Relaxed crystal structures

Tl4SrTe3 (I4/mcm), relaxed in r2SCAN+rVV10:
{"group": "I4/mcm", "cell": {"a": 8.946, "c": 13.222}, "sites": [["Tl", "16l", 0.1463, 0.6463, 0.1612], ["Sr", "4c", 0, 0, 0], ["Te", "4a", 0, 0, 0.25], ["Te", "8h", 0.3367, 0.8367, 0]]}

Cu2GeTe3 (Cc), relaxed in r2SCAN+rVV10:
{"group": "Cc", "cell": {"a": 7.274, "b": 12.623, "c": 7.307, "beta": 109.35}, "sites": [["Cu", "4a", -0.012, 0.0838, -0.004], ["Cu", "4a", 0.0023, 0.2515, 0.5007], ["Ge", "4a", 0.0078, 0.4136, 0.0139], ["Te", "4a", 0.3876, 0.4153, 0.1272], ["Te", "4a", 0.3621, 0.0888, 0.1218], ["Te", "4a", 0.3713, 0.254, 0.6333]]}

KTlTe2 (I4/mcm), relaxed in r2SCAN+rVV10:
{"group": "I4/mcm", "cell": {"a": 8.598, "c": 7.42}, "sites": [["K", "4a", 0, 0, 0.25], ["Tl", "4b", 0, 0.5, 0.25], ["Te", "8h", 0.1832, 0.6832, 0]]}

Cu4SnSiTe6 (P1), relaxed in r2SCAN+rVV10:
{"group": "P1", "cell": {"a": 7.331, "b": 7.333, "c": 7.352, "alpha": 99.58, "beta": 99.43, "gamma": 120.06}, "sites": [["Cu", "1a", 0.904, 0.072, 0.996], ["Cu", "1a", 0.073, 0.9074, 0.4923], ["Cu", "1a", 0.7527, 0.258, 0.4965], ["Cu", "1a", 0.2535, 0.7541, 1.0009], ["Si", "1a", 0.5978, 0.4197, 0.0126], ["Sn", "1a", 0.4275, 0.6001, 0.5151], ["Te", "1a", 0.9608, 0.7928, 0.1231], ["Te", "1a", 0.8235, 0.9953, 0.6313], ["Te", "1a", 0.2812, 0.4465, 0.1037], ["Te", "1a", 0.4594, 0.2671, 0.6359], ["Te", "1a", 0.1064, 0.6314, 0.6362], ["Te", "1a", 0.6252, 0.1256, 0.1301]]}

NaTl8YTe6 (I4/m), relaxed in r2SCAN+rVV10:
{"group": "I4/m", "cell": {"a": 8.838, "c": 12.992}, "sites": [["Tl", "16i", 0.1557, 0.635, 0.1615], ["Y", "2a", 0, 0, 0], ["Na", "2b", 0, 0, 0.5], ["Te", "4e", 0, 0, 0.2391], ["Te", "8h", 0.3234, 0.8441, 0]]}
